Relaxed point defects in IrTaKSrO6 (F-43m)

Each is one defect in a periodic cell, named by the atoms that it adds and removes. Nearby atoms may have rearranged, and its site needn't be the most stable one. Unless it was free, the lattice is the bulk crystal's, which may come from another functional.

One O vacancy (Ir6K6O35Sr6Ta6, net moment 5.7 μB), relaxed in r2SCAN:
59
Lattice="7.9244 3.9622 -3.9622 3.9622 -7.9244 -3.9622 -7.9244 3.9622 -3.9622" pbc="T T T"
O 4.026 -0.005 -9.906
Sr 1.963 1.97 -9.899
O -0.13 -2.035 -7.937
O 3.974 -1.963 -7.928
O 7.898 -1.986 -7.927
O -2.012 0.037 -7.909
Ir -0.028 -0.016 -7.928
O 1.983 -0.037 -7.939
Ta 3.959 0.002 -7.916
O 5.924 0.012 -7.887
Ir 7.896 0.005 -7.93
O -0.004 1.981 -7.925
O 3.963 1.969 -7.931
O 1.962 3.925 -7.936
Ta -0.003 3.954 -7.927
Ir 3.934 3.967 -7.929
O 0.064 5.943 -7.919
O -0.132 -3.97 -5.998
O -3.987 -0.005 -5.956
Sr -1.948 1.923 -6.019
K 1.973 1.972 -5.956
O 0.012 3.965 -5.961
K -1.968 5.97 -5.97
O 3.967 -3.965 -5.929
O 7.897 -3.972 -5.95
K -1.998 -1.95 -5.907
K 5.935 -1.968 -5.934
Sr 2.015 -1.905 -5.885
O -0.027 -0.008 -5.937
O 3.958 0.001 -5.943
O 7.925 0.006 -5.931
Sr 5.925 1.974 -5.932
O -4.093 3.975 -5.889
O 3.935 3.964 -5.939
Sr 1.969 5.872 -5.872
O 4.014 -5.946 -3.966
O 1.973 -3.975 -3.998
Ta 3.946 -3.967 -3.97
O -0.025 -1.968 -3.958
O 3.935 -1.988 -3.955
Ta -0.016 0.008 -3.958
O 1.95 -0.016 -3.999
O -4.094 2.035 -3.954
O 0.005 1.967 -3.959
O 3.935 1.988 -3.953
Ir -7.847 3.959 -3.959
Ta -3.817 3.96 -3.96
O -1.982 3.963 -3.963
Ir 0.025 3.965 -3.965
O 1.986 3.963 -3.963
Ta 3.966 3.965 -3.965
O 5.894 3.964 -3.964
O -1.99 0.036 -3.95
Ir 3.934 0.003 -3.946
O 5.945 0.014 -3.925
Sr 1.969 2.055 -2.055
K 1.965 -2.017 -2.012
O 0.052 0.004 -1.978
K -1.98 1.955 -1.955
